Relaxed structures from a DFT study of Zn on In's site next to a vacancy of O in In2O3 (Ia-3); on the In site with 6 O at 2.13 to 2.23 Å

They can include metastable forms, forms that only their symmetry keeps from distorting, and reference structures, such as a clean host or a free molecule. Many lattices were held, and may come from another functional. Learned potentials proposed many of the starting structures, and made any amorphous part.

A supercell with the defect (63 In, 95 O and 1 Zn atoms, charge +1), relaxed in r2SCAN:
159
Lattice="0 -10.157 -10.157 0 -10.157 10.157 -10.157 0 10.157" pbc="T T T"
In -2.196 -10.156 -7.622
In -0.01 -7.613 -7.272
O -0.973 -11.576 -6.419
O -1.439 -8.819 -6.033
In -2.528 -12.355 -5.095
In -0.008 -10.151 -5.072
O -1.425 -13.894 -4.106
O -3.693 -8.832 -4.081
O -4.104 -11.604 -3.726
O -0.968 -6.504 -3.735
O -1.353 -11.127 -3.643
In -2.186 -5.057 -2.553
In -2.153 -15.269 -2.543
In -2.891 -10.151 -2.537
In -4.923 -12.881 -2.295
O -3.689 -14.335 -1.389
O -1.359 -9.181 -1.419
O -0.977 -13.8 -1.336
O -4.116 -8.764 -1.292
O -0.912 -3.601 -1.336
O -1.41 -16.589 -0.961
O -3.824 -11.532 -0.983
O -1.416 -6.398 -0.978
In -5.077 -15.241 0.029
In -2.541 -13.051 0.016
In -10.099 -10.142 -0.023
In -2.505 -7.926 0.019
In -0.005 -5.084 0.003
In -2.527 -2.861 -0.013
In -7.677 -12.418 0.072
In -4.952 -10.11 0.145
O -1.468 -11.482 0.938
O -1.384 -1.333 0.944
O -3.651 -16.58 0.986
O -6.478 -8.836 0.951
O -3.649 -6.404 0.967
O -6.058 -11.575 1.222
O -0.958 -18.9 1.346
O -4.124 -13.803 1.34
O -0.952 -8.734 1.34
O -4.1 -3.639 1.334
O -1.35 -14.266 1.429
O -8.819 -11.151 1.445
O -6.421 -6.052 1.416
O -1.34 -4.105 1.416
O -3.692 -9.13 1.501
In -0.005 -12.7 2.189
In -5.088 -7.577 2.211
In -0.021 -2.552 2.217
In -7.294 -10.137 2.532
In -2.872 -5.068 2.538
In -2.88 -15.247 2.555
In -2.167 -10.157 2.565
In -5.081 -12.708 2.881
In -5.076 -2.532 2.876
O -3.75 -11.136 3.629
O -6.423 -4.108 3.641
O -1.348 -16.212 3.665
O -6.416 -14.274 3.656
O -9.19 -13.816 3.742
O -0.982 -11.595 3.73
O -8.828 -9.186 3.652
O -6.056 -8.728 3.723
O -4.096 -6.502 3.737
O -1.335 -6.046 3.653
O -3.743 -0.958 3.675
O -4.115 -16.673 3.752
O -6.507 -11.503 4.046
O -3.656 -13.906 4.113
O -1.421 -8.818 4.115
O -8.733 -6.42 4.112
O -3.653 -3.736 4.104
In -5.084 -5.098 5.045
In -2.553 -17.444 5.101
In -5.079 -15.257 5.096
In -10.15 -15.243 5.085
In -0.003 -15.234 5.077
In -7.617 -13.038 5.072
In -2.539 -12.366 5.087
In -5.075 -10.152 5.062
In -0.003 -10.168 5.082
In -7.625 -7.962 5.078
In -2.53 -7.275 5.082
In -7.638 -2.868 5.059
In -5.125 -0.02 5.116
O -8.729 -11.494 6.034
O -3.655 -8.812 6.043
O -6.5 -6.43 6.046
O -6.508 -16.618 6.066
O -1.406 -13.889 6.056
O -6.047 -13.818 6.414
O -4.118 -11.579 6.403
O -9.19 -8.734 6.42
O -0.96 -6.511 6.422
O -6.043 -3.682 6.387
O -3.744 -16.228 6.529
O -8.812 -14.263 6.502
O -1.343 -11.135 6.519
O -6.415 -9.19 6.492
O -3.736 -6.032 6.502
O -8.802 -4.109 6.492
O -6.46 -19.474 6.65
In -5.119 -17.816 7.303
In -10.152 -12.697 7.274
In -5.074 -7.606 7.273
In -7.272 -15.236 7.619
In -7.956 -10.156 7.611
In -2.882 -10.151 7.616
In -7.283 -5.076 7.596
In -10.139 -17.788 7.967
In -5.076 -12.69 7.954
In -10.151 -7.611 7.955
O -8.815 -16.188 8.729
O -3.713 -14.249 8.728
O -6.421 -11.12 8.731
O -1.333 -9.206 8.741
O -8.805 -6.031 8.739
O -6.036 -16.655 8.827
O -9.189 -11.574 8.808
O -4.115 -8.711 8.819
O -6.049 -6.438 8.814
O -8.912 -1.358 8.761
O -6.45 -3.573 9.128
O -8.715 -18.967 9.169
O -6.491 -13.888 9.183
O -3.658 -11.483 9.183
O -8.731 -8.804 9.18
In -7.619 -17.437 10.139
In -10.154 -15.238 10.159
In -5.068 -15.222 10.151
In -7.618 -12.353 10.152
In -10.153 -10.153 10.15
In -5.083 -10.15 10.155
In -2.53 -7.968 10.166
In -7.62 -7.27 10.163
O -8.736 -13.893 11.117
O -6.504 -8.804 11.141
O -8.733 -3.783 11.153
O -9.185 -16.664 11.498
O -6.057 -11.573 11.496
O -9.189 -6.512 11.502
O -8.834 -11.13 11.578
O -3.741 -9.193 11.584
O -6.419 -6.039 11.582
In -5.079 -7.631 12.376
In -7.965 -15.238 12.69
In -7.285 -10.159 12.699
In -7.963 -5.111 12.73
In -10.147 -7.624 13.05
O -8.82 -9.199 13.805
O -9.198 -13.819 13.882
O -6.061 -8.737 13.938
O -6.503 -11.505 14.258
O -8.725 -6.434 14.286
In -7.635 -8.002 15.278
O -8.751 -11.494 16.174
O -9.224 -8.719 16.552
In -10.093 -12.659 17.437
Zn -8.125 -10.058 17.652
